Relaxed structures from a DFT study of Cr on Mo's site in free-standing monolayer 2H-MoSe2

They can include metastable forms and reference structures, such as a clean host or a free molecule. Learned potentials proposed many of the starting structures, and made any amorphous part.

A slab (CrMo35Se72), relaxed in HSE06:
108
Lattice="19.6876 0 0 -9.8438 17.05 0 0 0 19" pbc="T T F"
Se 9.843 1.894 7.85
Se 13.124 1.894 7.849
Se 16.406 1.895 7.849
Se -1.64 4.746 7.843
Se 1.639 4.746 7.844
Se 14.765 4.738 7.85
Se -3.282 7.58 7.85
Se -1.64 10.42 7.849
Se 1.64 10.419 7.849
Se 4.92 10.418 7.849
Se -6.552 13.256 7.844
Se 0 13.26 7.849
Se 3.278 13.259 7.849
Se 6.554 13.257 7.842
Se 9.845 13.261 7.85
Se -4.913 16.096 7.844
Se 1.638 16.102 7.849
Se 4.914 16.097 7.842
Se 0.001 1.871 7.885
Se 3.282 1.894 7.851
Se 6.564 1.894 7.851
Se 4.922 4.737 7.851
Se 8.203 4.736 7.851
Se 11.484 4.736 7.85
Se 0 7.581 7.851
Se 3.281 7.579 7.85
Se 6.562 7.577 7.85
Se 9.843 7.577 7.851
Se 13.125 7.578 7.85
Se -4.921 10.418 7.85
Se 8.202 10.418 7.85
Se 11.485 10.419 7.851
Se -3.278 13.259 7.851
Se -8.221 16.113 7.884
Se -1.639 16.102 7.85
Se 8.225 16.115 7.885
Cr 0.002 0 9.5
Mo 9.844 0 9.5
Mo 16.379 -0.001 9.499
Mo 4.924 2.843 9.501
Mo 8.204 2.841 9.501
Mo 11.484 2.841 9.5
Mo 14.763 2.843 9.499
Mo -1.653 2.866 9.499
Mo 1.653 2.866 9.501
Mo -3.281 5.686 9.5
Mo -0.001 5.687 9.5
Mo 3.28 5.686 9.501
Mo 6.562 5.684 9.501
Mo 9.843 5.683 9.501
Mo 13.125 5.684 9.5
Mo -4.922 8.525 9.5
Mo -1.641 8.527 9.5
Mo 1.641 8.527 9.5
Mo 4.922 8.525 9.5
Mo 8.202 8.524 9.501
Mo 11.484 8.524 9.501
Mo -6.56 11.366 9.501
Mo -3.28 11.365 9.501
Mo 0 11.366 9.5
Mo 3.28 11.365 9.5
Mo 6.559 11.366 9.499
Mo 9.843 11.365 9.5
Mo -8.187 14.185 9.5
Mo -4.919 14.207 9.501
Mo -1.638 14.207 9.5
Mo 1.639 14.208 9.499
Mo 4.919 14.207 9.499
Mo 8.189 14.185 9.499
Mo -6.534 17.048 9.501
Mo -3.279 17.047 9.501
Mo 3.279 17.048 9.499
Se 0 1.871 11.115
Se 13.124 1.894 11.149
Se 16.406 1.895 11.149
Se 14.765 4.737 11.15
Se 8.201 10.419 11.15
Se 3.279 13.26 11.149
Se 9.844 13.261 11.15
Se -8.221 16.113 11.117
Se 1.639 16.102 11.15
Se 8.224 16.115 11.113
Se 3.281 1.894 11.15
Se 6.564 1.894 11.151
Se 9.844 1.894 11.151
Se -1.64 4.746 11.157
Se 1.639 4.746 11.157
Se 4.921 4.737 11.151
Se 8.203 4.736 11.151
Se 11.484 4.736 11.15
Se -3.282 7.579 11.151
Se 0 7.581 11.15
Se 3.281 7.58 11.151
Se 6.562 7.578 11.151
Se 9.843 7.578 11.151
Se 13.125 7.578 11.151
Se -4.92 10.418 11.151
Se -1.64 10.42 11.151
Se 1.64 10.42 11.151
Se 4.92 10.419 11.15
Se 11.485 10.419 11.15
Se -6.553 13.257 11.157
Se -3.277 13.259 11.15
Se 0.001 13.26 11.151
Se 6.553 13.258 11.155
Se -4.913 16.096 11.158
Se -1.639 16.102 11.151
Se 4.914 16.097 11.156

A slab (CrMo35Se72, net moment 2 μB), relaxed in HSE06:
108
Lattice="19.6876 0 0 -9.8438 17.05 0 0 0 19" pbc="T T F"
Se 3.281 1.886 7.85
Se 6.564 1.892 7.849
Se 9.838 1.895 7.849
Se 13.111 1.896 7.85
Se 1.636 4.735 7.844
Se 8.199 4.738 7.85
Se 14.757 4.747 7.85
Se -1.644 4.766 7.825
Se -3.283 7.583 7.85
Se 3.282 7.577 7.849
Se 6.561 7.578 7.849
Se 9.84 7.58 7.85
Se 13.122 7.582 7.849
Se -4.914 10.415 7.848
Se -1.634 10.417 7.848
Se 1.644 10.417 7.849
Se 4.923 10.419 7.849
Se 11.487 10.419 7.849
Se -6.539 13.244 7.846
Se -3.267 13.253 7.848
Se 0.005 13.257 7.848
Se 6.561 13.266 7.844
Se -8.16 16.078 7.843
Se -4.896 16.091 7.846
Se -1.633 16.098 7.848
Se 1.635 16.101 7.85
Se 4.894 16.091 7.825
Se -0.021 1.848 7.916
Se 16.39 1.904 7.859
Se 4.918 4.734 7.852
Se 11.478 4.74 7.851
Se 0.003 7.579 7.852
Se 8.203 10.424 7.852
Se 3.282 13.258 7.853
Se 9.851 13.265 7.85
Se 8.233 16.144 7.916
Mo 9.843 0 9.5
Mo 4.923 2.835 9.499
Mo 8.2 2.842 9.5
Mo 11.475 2.843 9.5
Mo -1.685 2.922 9.5
Mo 1.658 2.858 9.499
Mo 14.745 2.853 9.5
Mo -3.282 5.691 9.5
Mo -0.007 5.68 9.5
Mo 3.275 5.684 9.5
Mo 6.56 5.684 9.5
Mo 9.839 5.686 9.5
Mo 13.12 5.691 9.5
Mo -4.923 8.525 9.5
Mo -1.64 8.526 9.5
Mo 1.645 8.525 9.5
Mo 4.922 8.525 9.5
Mo 8.201 8.527 9.5
Mo 11.482 8.527 9.5
Mo -6.552 11.356 9.5
Mo -3.273 11.361 9.5
Mo 0.005 11.364 9.5
Mo 3.283 11.362 9.5
Mo 6.558 11.372 9.5
Mo 9.85 11.369 9.5
Mo -8.172 14.184 9.499
Mo -4.903 14.197 9.5
Mo -1.632 14.204 9.5
Mo 1.64 14.207 9.5
Mo 4.921 14.216 9.5
Mo 8.198 14.185 9.5
Cr -9.698 16.965 9.499
Mo -6.526 17.035 9.499
Mo -3.267 17.046 9.5
Mo 3.275 17.047 9.5
Mo 6.47 17.048 9.5
Se -0.021 1.848 11.083
Se 3.281 1.886 11.149
Se 16.39 1.904 11.141
Se 4.918 4.734 11.147
Se 8.199 4.738 11.15
Se 11.478 4.74 11.149
Se 0.003 7.579 11.147
Se 8.203 10.424 11.147
Se 3.282 13.258 11.148
Se 9.851 13.265 11.149
Se 8.233 16.144 11.084
Se 6.564 1.892 11.151
Se 9.838 1.895 11.151
Se 13.112 1.896 11.151
Se 1.636 4.735 11.155
Se 14.757 4.747 11.15
Se -1.644 4.766 11.175
Se -3.283 7.583 11.151
Se 3.282 7.577 11.151
Se 6.561 7.578 11.15
Se 9.84 7.58 11.15
Se 13.122 7.582 11.151
Se -4.914 10.415 11.152
Se -1.634 10.417 11.152
Se 1.644 10.417 11.151
Se 4.923 10.419 11.151
Se 11.487 10.419 11.151
Se -6.539 13.244 11.154
Se -3.267 13.253 11.152
Se 0.005 13.257 11.152
Se 6.561 13.266 11.156
Se -8.16 16.078 11.155
Se -4.896 16.091 11.154
Se -1.633 16.098 11.152
Se 1.635 16.101 11.151
Se 4.894 16.091 11.175

A slab (CrMo35Se72, charge +2), relaxed in HSE06:
108
Lattice="19.6876 0 0 -9.8438 17.05 0 0 0 19" pbc="T T F"
Se 3.282 1.898 7.84
Se 6.565 1.891 7.846
Se 9.84 1.892 7.847
Se 13.126 1.898 7.847
Se 16.408 1.893 7.841
Se -1.635 4.729 7.843
Se 1.64 4.722 7.845
Se 4.918 4.733 7.848
Se 8.203 4.739 7.847
Se 11.488 4.733 7.848
Se 14.762 4.734 7.847
Se -3.277 7.57 7.849
Se -0.003 7.571 7.849
Se 3.282 7.578 7.847
Se 6.565 7.575 7.846
Se 9.84 7.576 7.847
Se 13.126 7.582 7.846
Se -4.928 10.419 7.848
Se -1.641 10.422 7.847
Se 1.645 10.416 7.848
Se 4.921 10.42 7.847
Se 8.204 10.424 7.848
Se 11.487 10.418 7.846
Se -6.568 13.273 7.846
Se -3.28 13.26 7.848
Se -0.003 13.26 7.847
Se 3.287 13.267 7.849
Se 6.574 13.268 7.844
Se 9.841 13.259 7.84
Se -4.937 16.102 7.847
Se -1.643 16.107 7.848
Se 1.648 16.101 7.849
Se 4.93 16.102 7.843
Se -0.003 1.818 7.9
Se -8.256 16.132 7.893
Se 8.269 16.144 7.901
Mo 3.27 0.013 9.5
Mo 13.135 0.005 9.5
Mo 16.405 0.006 9.5
Mo 1.639 2.828 9.5
Mo 4.925 2.836 9.5
Mo 8.202 2.846 9.5
Mo 11.48 2.837 9.5
Mo 14.772 2.839 9.5
Mo 18.04 2.839 9.5
Mo 0.005 5.67 9.5
Mo 3.276 5.683 9.5
Mo 6.558 5.68 9.5
Mo 9.848 5.681 9.5
Mo 13.126 5.689 9.5
Mo 16.407 5.67 9.5
Mo -4.918 8.521 9.5
Mo -1.641 8.528 9.5
Mo 1.637 8.518 9.5
Mo 4.927 8.522 9.5
Mo 8.202 8.53 9.5
Mo 11.48 8.523 9.5
Mo -6.568 11.377 9.5
Mo -3.287 11.364 9.5
Mo 0.005 11.364 9.5
Mo 3.284 11.372 9.5
Mo 6.561 11.37 9.5
Mo 9.85 11.367 9.5
Mo -4.922 14.208 9.5
Mo -1.642 14.214 9.5
Mo 1.638 14.205 9.5
Mo 4.937 14.212 9.5
Mo 8.214 14.216 9.5
Mo 11.469 14.208 9.5
Cr -9.828 17.041 9.5
Mo -3.292 17.048 9.5
Mo 0.005 17.048 9.5
Se -0.002 1.818 11.1
Se -8.255 16.132 11.107
Se 8.269 16.143 11.099
Se 3.282 1.898 11.16
Se 6.565 1.891 11.154
Se 9.84 1.892 11.154
Se 13.126 1.898 11.153
Se 16.408 1.893 11.159
Se -1.635 4.728 11.157
Se 1.64 4.722 11.155
Se 4.917 4.733 11.152
Se 8.203 4.739 11.153
Se 11.487 4.733 11.153
Se 14.762 4.734 11.153
Se -3.277 7.57 11.151
Se -0.003 7.57 11.151
Se 3.282 7.578 11.153
Se 6.565 7.575 11.154
Se 9.84 7.576 11.153
Se 13.126 7.582 11.154
Se -4.928 10.419 11.152
Se -1.641 10.422 11.153
Se 1.645 10.416 11.152
Se 4.922 10.419 11.153
Se 8.204 10.424 11.152
Se 11.487 10.418 11.154
Se -6.568 13.273 11.154
Se -3.281 13.26 11.153
Se -0.003 13.26 11.153
Se 3.287 13.267 11.151
Se 6.574 13.268 11.156
Se 9.841 13.259 11.16
Se -4.937 16.102 11.153
Se -1.643 16.107 11.152
Se 1.648 16.101 11.152
Se 4.93 16.102 11.157

A slab (CrMo35Se72, charge -1, net moment 1 μB), relaxed in r2SCAN+rVV10:
108
Lattice="19.822 0 0 -9.911 17.1663 0 0 0 19" pbc="T T F"
Se 3.336 1.925 7.833
Se 6.621 1.906 7.846
Se 9.917 1.906 7.843
Se 13.218 1.901 7.843
Se 16.527 1.895 7.844
Se -1.638 4.752 7.84
Se 1.657 4.77 7.83
Se 4.962 4.78 7.846
Se 8.265 4.771 7.844
Se 11.569 4.769 7.844
Se 14.875 4.762 7.846
Se -3.301 7.623 7.845
Se 0 7.623 7.846
Se 3.302 7.631 7.841
Se 6.609 7.635 7.844
Se 9.915 7.635 7.845
Se 13.218 7.631 7.844
Se -4.959 10.495 7.845
Se -1.656 10.488 7.842
Se 1.645 10.486 7.842
Se 4.947 10.487 7.842
Se 8.256 10.496 7.844
Se 11.562 10.501 7.846
Se -0.007 13.347 7.842
Se 3.291 13.343 7.842
Se 6.586 13.341 7.837
Se -6.614 13.371 7.84
Se -3.309 13.353 7.847
Se 9.905 13.365 7.845
Se -4.95 16.215 7.83
Se -1.651 16.209 7.841
Se 1.645 16.206 7.842
Se 4.935 16.199 7.836
Se 0.028 1.829 7.909
Se 8.245 16.205 7.863
Se -8.312 16.275 7.909
Mo 3.367 0.047 9.5
Mo -1.652 2.858 9.5
Mo 1.723 2.89 9.5
Mo 4.975 2.872 9.5
Mo 8.271 2.863 9.5
Mo 11.569 2.859 9.5
Mo 14.871 2.852 9.499
Mo -3.292 5.714 9.5
Mo 0.006 5.712 9.5
Mo 3.297 5.731 9.5
Mo 6.614 5.731 9.5
Mo 9.917 5.726 9.5
Mo 13.221 5.722 9.5
Mo -4.954 8.584 9.5
Mo -1.653 8.582 9.5
Mo 1.651 8.583 9.5
Mo 4.952 8.585 9.5
Mo 8.261 8.589 9.5
Mo 11.567 8.588 9.5
Mo -3.305 11.443 9.5
Mo -0.006 11.44 9.5
Mo 3.294 11.439 9.5
Mo 6.595 11.44 9.5
Mo -6.608 11.458 9.5
Mo 9.905 11.452 9.5
Mo -8.261 14.307 9.5
Mo -4.96 14.315 9.5
Mo -1.652 14.304 9.5
Mo 1.643 14.299 9.5
Mo 4.938 14.295 9.499
Mo 8.226 14.284 9.5
Mo 6.572 17.148 9.499
Cr 9.799 17.102 9.5
Mo -3.298 17.156 9.5
Mo 0 17.162 9.5
Mo 3.294 17.157 9.499
Se 0.027 1.829 11.091
Se 8.244 16.204 11.136
Se -8.312 16.275 11.091
Se 3.336 1.926 11.167
Se 6.622 1.906 11.154
Se 9.918 1.906 11.156
Se 13.218 1.901 11.156
Se 16.527 1.895 11.154
Se -1.639 4.752 11.16
Se 1.656 4.77 11.17
Se 4.962 4.78 11.154
Se 8.265 4.772 11.155
Se 11.569 4.769 11.155
Se 14.875 4.762 11.153
Se -3.301 7.623 11.155
Se -0.001 7.623 11.153
Se 3.302 7.631 11.158
Se 6.609 7.635 11.156
Se 9.915 7.635 11.155
Se 13.218 7.631 11.156
Se -4.959 10.495 11.155
Se -1.656 10.488 11.157
Se 1.645 10.487 11.157
Se 4.947 10.487 11.158
Se 8.256 10.496 11.156
Se 11.562 10.501 11.154
Se -0.006 13.347 11.157
Se 3.291 13.344 11.157
Se 6.586 13.341 11.163
Se -6.614 13.371 11.16
Se -3.308 13.353 11.153
Se 9.905 13.365 11.155
Se -4.95 16.215 11.17
Se -1.65 16.209 11.158
Se 1.645 16.206 11.157
Se 4.935 16.199 11.163

A slab (CrMo35Se72, charge -1, net moment 3 μB), relaxed in r2SCAN+rVV10:
108
Lattice="19.822 0 0 -9.911 17.1663 0 0 0 19" pbc="T T F"
Se 3.307 1.901 7.838
Se 6.611 1.903 7.844
Se 9.914 1.903 7.843
Se 13.223 1.897 7.846
Se -1.648 4.845 7.785
Se 1.645 4.762 7.846
Se 4.953 4.765 7.846
Se 8.261 4.765 7.844
Se 11.57 4.763 7.847
Se 14.878 4.764 7.845
Se -3.306 7.646 7.844
Se 0.007 7.646 7.843
Se 3.305 7.628 7.842
Se 6.609 7.627 7.844
Se 9.913 7.627 7.844
Se 13.218 7.627 7.842
Se -4.952 10.492 7.84
Se -1.651 10.495 7.839
Se 1.65 10.491 7.84
Se 4.956 10.489 7.843
Se 8.259 10.492 7.847
Se 11.566 10.488 7.844
Se -6.595 13.341 7.838
Se -3.3 13.348 7.842
Se -0.004 13.347 7.84
Se 3.292 13.336 7.845
Se 6.608 13.359 7.847
Se 9.917 13.35 7.838
Se -4.941 16.205 7.839
Se -1.652 16.207 7.84
Se 1.636 16.205 7.845
Se 4.891 16.168 7.786
Se -0.03 1.859 7.92
Se 16.559 1.883 7.895
Se -8.243 16.202 7.851
Se 8.287 16.261 7.921
Mo 1.678 2.859 9.5
Mo 4.958 2.854 9.5
Mo 8.263 2.858 9.5
Mo 11.567 2.85 9.5
Mo 14.865 2.861 9.5
Mo -1.638 3.045 9.5
Mo -3.291 5.74 9.499
Mo -0.011 5.742 9.499
Mo 3.299 5.723 9.499
Mo 6.609 5.719 9.5
Mo 9.914 5.719 9.5
Mo 13.225 5.722 9.5
Mo -4.958 8.592 9.499
Mo -1.65 8.596 9.499
Mo 1.657 8.591 9.499
Mo 4.956 8.581 9.5
Mo 8.261 8.581 9.5
Mo 11.566 8.579 9.5
Mo -6.598 11.439 9.5
Mo -3.301 11.443 9.499
Mo -0.002 11.444 9.5
Mo 3.298 11.434 9.5
Mo 6.603 11.446 9.5
Mo 9.917 11.444 9.5
Mo -8.24 14.278 9.5
Mo -4.947 14.299 9.5
Mo -1.651 14.301 9.5
Mo 1.641 14.295 9.5
Mo 4.933 14.303 9.501
Mo 8.273 14.281 9.501
Cr -9.772 17.088 9.5
Mo 3.294 17.144 9.501
Mo 6.456 17.061 9.501
Mo -6.575 17.161 9.5
Mo -3.296 17.159 9.5
Mo -0.01 17.162 9.5
Se -0.029 1.86 11.08
Se 16.559 1.883 11.106
Se -8.243 16.202 11.15
Se 8.288 16.261 11.08
Se 3.307 1.901 11.162
Se 6.611 1.904 11.156
Se 9.913 1.904 11.157
Se 13.223 1.898 11.155
Se -1.648 4.846 11.214
Se 1.645 4.763 11.153
Se 4.953 4.765 11.153
Se 8.261 4.766 11.156
Se 11.57 4.763 11.152
Se 14.878 4.764 11.154
Se -3.306 7.646 11.154
Se 0.006 7.646 11.155
Se 3.304 7.627 11.157
Se 6.609 7.627 11.156
Se 9.913 7.627 11.156
Se 13.218 7.627 11.157
Se -4.952 10.492 11.159
Se -1.651 10.495 11.159
Se 1.65 10.49 11.159
Se 4.956 10.488 11.157
Se 8.26 10.492 11.153
Se 11.567 10.487 11.155
Se -6.595 13.341 11.161
Se -3.3 13.348 11.157
Se -0.005 13.346 11.16
Se 3.292 13.336 11.156
Se 9.918 13.35 11.162
Se 6.608 13.359 11.155
Se -4.941 16.205 11.161
Se -1.652 16.207 11.16
Se 1.636 16.205 11.156
Se 4.891 16.168 11.215

A slab (CrMo35Se72, charge -1, net moment 1 μB), relaxed in HSE06:
108
Lattice="19.6876 0 0 -9.8438 17.05 0 0 0 19" pbc="T T F"
Se 3.321 1.918 7.84
Se -1.627 4.728 7.844
Se 1.65 4.74 7.839
Se 3.28 7.581 7.848
Se -1.645 10.417 7.849
Se 1.632 10.415 7.849
Se 4.911 10.414 7.849
Se 6.532 13.243 7.843
Se -6.563 13.277 7.844
Se -0.008 13.256 7.849
Se 3.263 13.251 7.848
Se -4.914 16.109 7.839
Se -1.639 16.101 7.848
Se 1.63 16.096 7.849
Se 4.891 16.085 7.843
Se 0.03 1.83 7.909
Se 6.581 1.896 7.853
Se 9.852 1.894 7.851
Se 13.13 1.889 7.851
Se 16.42 1.882 7.857
Se 8.212 4.741 7.851
Se 11.493 4.737 7.852
Se 14.775 4.73 7.853
Se 4.932 4.752 7.853
Se -3.278 7.574 7.852
Se 0.001 7.573 7.853
Se 6.566 7.586 7.851
Se 9.849 7.584 7.852
Se 13.129 7.58 7.85
Se -4.924 10.424 7.852
Se 8.201 10.426 7.85
Se 11.484 10.431 7.853
Se -3.285 13.264 7.853
Se 9.839 13.279 7.857
Se 8.159 16.077 7.858
Se -8.245 16.162 7.909
Mo 3.348 0.056 9.5
Mo 8.219 2.846 9.5
Mo 11.493 2.84 9.5
Mo 14.77 2.833 9.5
Mo -1.635 2.854 9.5
Mo 1.722 2.872 9.5
Mo 4.948 2.857 9.5
Mo -3.269 5.678 9.5
Mo 0.006 5.676 9.5
Mo 3.28 5.696 9.5
Mo 6.574 5.695 9.5
Mo 9.852 5.688 9.5
Mo 13.133 5.685 9.5
Mo -4.92 8.526 9.5
Mo -1.641 8.525 9.5
Mo 1.641 8.525 9.5
Mo 4.919 8.526 9.5
Mo 8.206 8.533 9.5
Mo 11.49 8.531 9.5
Mo -6.561 11.38 9.5
Mo -3.282 11.367 9.5
Mo -0.007 11.363 9.5
Mo 3.27 11.36 9.5
Mo 6.548 11.358 9.5
Mo 9.839 11.375 9.5
Mo -8.19 14.207 9.5
Mo -4.925 14.218 9.5
Mo -1.641 14.209 9.5
Mo 1.629 14.202 9.5
Mo 4.897 14.194 9.5
Mo 8.155 14.181 9.5
Mo -3.271 17.042 9.5
Mo -0.001 17.047 9.5
Mo 3.266 17.042 9.5
Mo 6.515 17.022 9.5
Cr 9.722 16.98 9.5
Se 0.03 1.83 11.091
Se 6.581 1.896 11.147
Se 9.852 1.894 11.149
Se 13.129 1.889 11.149
Se 16.42 1.882 11.143
Se 8.212 4.741 11.149
Se 11.493 4.737 11.148
Se 14.775 4.73 11.147
Se 4.932 4.752 11.147
Se -3.278 7.574 11.148
Se 0.001 7.573 11.146
Se 6.567 7.586 11.149
Se 9.849 7.584 11.148
Se 13.129 7.58 11.149
Se -4.924 10.424 11.148
Se 8.201 10.426 11.149
Se 11.484 10.431 11.147
Se -3.285 13.264 11.146
Se 9.839 13.279 11.143
Se 8.159 16.077 11.142
Se -8.245 16.161 11.091
Se 3.321 1.918 11.16
Se -1.627 4.728 11.156
Se 1.65 4.74 11.161
Se 3.28 7.581 11.152
Se -1.645 10.417 11.151
Se 1.632 10.415 11.151
Se 4.911 10.414 11.151
Se 6.532 13.243 11.157
Se -6.563 13.277 11.156
Se -0.008 13.256 11.151
Se 3.263 13.251 11.152
Se -4.914 16.109 11.161
Se -1.639 16.101 11.152
Se 1.63 16.096 11.151
Se 4.891 16.085 11.157

A slab (CrMo35Se72, charge -1, net moment 3 μB), relaxed in HSE06:
108
Lattice="19.6876 0 0 -9.8438 17.05 0 0 0 19" pbc="T T F"
Se 3.284 1.889 7.848
Se 9.846 1.892 7.85
Se -1.638 4.823 7.791
Se 3.283 7.579 7.85
Se 13.128 7.577 7.85
Se -4.917 10.421 7.847
Se -1.64 10.426 7.846
Se 1.638 10.421 7.847
Se 4.921 10.417 7.85
Se -6.544 13.248 7.844
Se -3.275 13.258 7.849
Se -0.005 13.257 7.847
Se 9.85 13.262 7.848
Se -4.901 16.094 7.845
Se -1.64 16.098 7.847
Se 4.848 16.056 7.791
Se -0.029 1.864 7.918
Se 6.567 1.892 7.851
Se 13.132 1.886 7.853
Se 16.447 1.871 7.906
Se 1.635 4.739 7.853
Se 4.921 4.735 7.854
Se 8.206 4.735 7.851
Se 11.491 4.732 7.855
Se 14.776 4.734 7.853
Se -3.285 7.598 7.851
Se 0.007 7.6 7.85
Se 6.565 7.577 7.851
Se 9.846 7.576 7.851
Se 8.203 10.422 7.854
Se 11.488 10.417 7.851
Se 3.266 13.245 7.85
Se 6.557 13.264 7.853
Se -8.17 16.084 7.851
Se 1.622 16.096 7.851
Se 8.217 16.144 7.92
Mo 4.926 2.837 9.5
Mo 8.207 2.841 9.5
Mo 11.487 2.832 9.5
Mo 14.76 2.845 9.5
Mo 1.667 2.851 9.5
Mo -1.626 3.036 9.5
Mo -3.271 5.707 9.5
Mo -0.009 5.711 9.5
Mo 3.278 5.689 9.5
Mo 6.565 5.682 9.5
Mo 9.847 5.682 9.5
Mo 13.134 5.686 9.5
Mo -4.925 8.535 9.5
Mo -1.639 8.541 9.5
Mo 1.646 8.536 9.5
Mo 4.923 8.524 9.5
Mo 8.205 8.524 9.5
Mo 11.487 8.522 9.5
Mo -6.552 11.361 9.5
Mo -3.278 11.367 9.5
Mo -0.002 11.368 9.5
Mo 3.275 11.357 9.5
Mo 6.556 11.366 9.5
Mo 9.85 11.367 9.5
Mo -8.174 14.177 9.5
Mo -4.91 14.201 9.5
Mo -1.639 14.205 9.5
Mo 1.627 14.199 9.5
Mo 4.893 14.202 9.5
Mo 8.207 14.181 9.5
Mo 6.402 16.94 9.5
Cr -9.712 16.978 9.5
Mo -6.522 17.042 9.5
Mo -3.271 17.044 9.5
Mo -0.01 17.047 9.5
Mo 3.266 17.029 9.5
Se -0.029 1.864 11.082
Se 6.567 1.892 11.149
Se 13.132 1.886 11.147
Se 16.447 1.871 11.094
Se 1.635 4.739 11.147
Se 4.921 4.735 11.146
Se 8.206 4.735 11.149
Se 11.492 4.732 11.145
Se 14.776 4.734 11.147
Se -3.285 7.598 11.149
Se 0.006 7.6 11.15
Se 6.565 7.577 11.149
Se 9.846 7.576 11.149
Se 8.203 10.422 11.146
Se 11.488 10.417 11.148
Se 3.265 13.245 11.15
Se 6.557 13.264 11.147
Se -8.169 16.084 11.149
Se 1.622 16.096 11.149
Se 8.217 16.144 11.081
Se 3.284 1.889 11.152
Se 9.846 1.892 11.15
Se -1.638 4.824 11.209
Se 3.283 7.579 11.15
Se 13.128 7.577 11.15
Se -4.917 10.421 11.153
Se -1.64 10.426 11.153
Se 1.638 10.421 11.153
Se 4.921 10.417 11.15
Se -6.544 13.247 11.156
Se -3.275 13.258 11.151
Se -0.005 13.257 11.153
Se 9.85 13.262 11.152
Se -4.901 16.094 11.156
Se -1.64 16.098 11.153
Se 4.848 16.056 11.209

A slab (CrMo35Se72, charge -2, net moment 2 μB), relaxed in r2SCAN+rVV10:
108
Lattice="19.822 0 0 -9.911 17.1663 0 0 0 19" pbc="T T F"
Se 3.313 1.909 7.841
Se 6.611 1.903 7.846
Se 9.912 1.904 7.845
Se 13.213 1.902 7.848
Se 16.51 1.909 7.844
Se -1.646 4.773 7.827
Se 1.646 4.773 7.827
Se 4.951 4.774 7.848
Se 8.258 4.769 7.846
Se 11.565 4.768 7.847
Se 14.872 4.773 7.849
Se -3.299 7.632 7.843
Se 0 7.628 7.848
Se 3.299 7.632 7.842
Se 6.605 7.634 7.845
Se 9.912 7.634 7.846
Se 13.218 7.633 7.845
Se -4.947 10.489 7.843
Se -1.648 10.489 7.841
Se 1.649 10.489 7.842
Se 4.948 10.49 7.843
Se 8.256 10.499 7.847
Se 11.566 10.499 7.847
Se -6.589 13.348 7.834
Se -3.294 13.346 7.844
Se 0 13.346 7.842
Se 3.294 13.346 7.844
Se 6.59 13.349 7.836
Se 9.911 13.368 7.849
Se -4.937 16.203 7.831
Se -1.646 16.206 7.842
Se 1.647 16.206 7.842
Se 4.937 16.203 7.833
Se 0 1.809 7.935
Se -8.255 16.219 7.875
Se 8.251 16.217 7.873
Mo 3.373 0.016 9.498
Mo 16.45 0.014 9.5
Mo 1.699 2.904 9.499
Mo 4.961 2.864 9.499
Mo 8.262 2.859 9.5
Mo 11.561 2.859 9.501
Mo 14.862 2.864 9.501
Mo 18.125 2.905 9.5
Mo -3.287 5.732 9.501
Mo 0 5.718 9.5
Mo 3.288 5.732 9.5
Mo 6.606 5.727 9.5
Mo 9.911 5.724 9.5
Mo 13.217 5.727 9.501
Mo -4.949 8.585 9.5
Mo -1.651 8.588 9.5
Mo 1.652 8.588 9.5
Mo 4.95 8.585 9.5
Mo 8.257 8.589 9.5
Mo 11.566 8.589 9.5
Mo -6.591 11.446 9.499
Mo -3.295 11.44 9.5
Mo 0 11.441 9.5
Mo 3.295 11.44 9.5
Mo 6.593 11.446 9.5
Mo 9.911 11.453 9.499
Mo -8.225 14.278 9.498
Mo -4.942 14.3 9.499
Mo -1.644 14.3 9.5
Mo 1.645 14.3 9.501
Mo 4.941 14.3 9.5
Mo 8.227 14.279 9.499
Cr 9.907 17.027 9.499
Mo -3.293 17.15 9.499
Mo 0 17.16 9.501
Mo 3.293 17.15 9.501
Se 0.001 1.809 11.063
Se 9.912 13.368 11.149
Se -8.255 16.219 11.122
Se 8.253 16.217 11.126
Se 3.313 1.909 11.156
Se 6.61 1.902 11.153
Se 9.911 1.904 11.156
Se 13.213 1.902 11.154
Se 16.511 1.909 11.157
Se -1.645 4.773 11.173
Se 1.647 4.772 11.172
Se 4.95 4.773 11.151
Se 8.257 4.769 11.154
Se 11.565 4.769 11.154
Se 14.873 4.773 11.153
Se -3.299 7.632 11.158
Se 0.001 7.628 11.153
Se 3.3 7.631 11.157
Se 6.605 7.634 11.155
Se 9.911 7.635 11.154
Se 13.218 7.634 11.155
Se -4.948 10.49 11.157
Se -1.648 10.489 11.159
Se 1.649 10.489 11.159
Se 4.949 10.49 11.157
Se 8.257 10.5 11.152
Se 11.566 10.5 11.152
Se -6.59 13.349 11.164
Se -3.295 13.346 11.156
Se 0 13.346 11.159
Se 3.295 13.346 11.157
Se 6.591 13.349 11.164
Se -4.938 16.203 11.167
Se -1.647 16.206 11.159
Se 1.646 16.206 11.159
Se 4.938 16.203 11.168
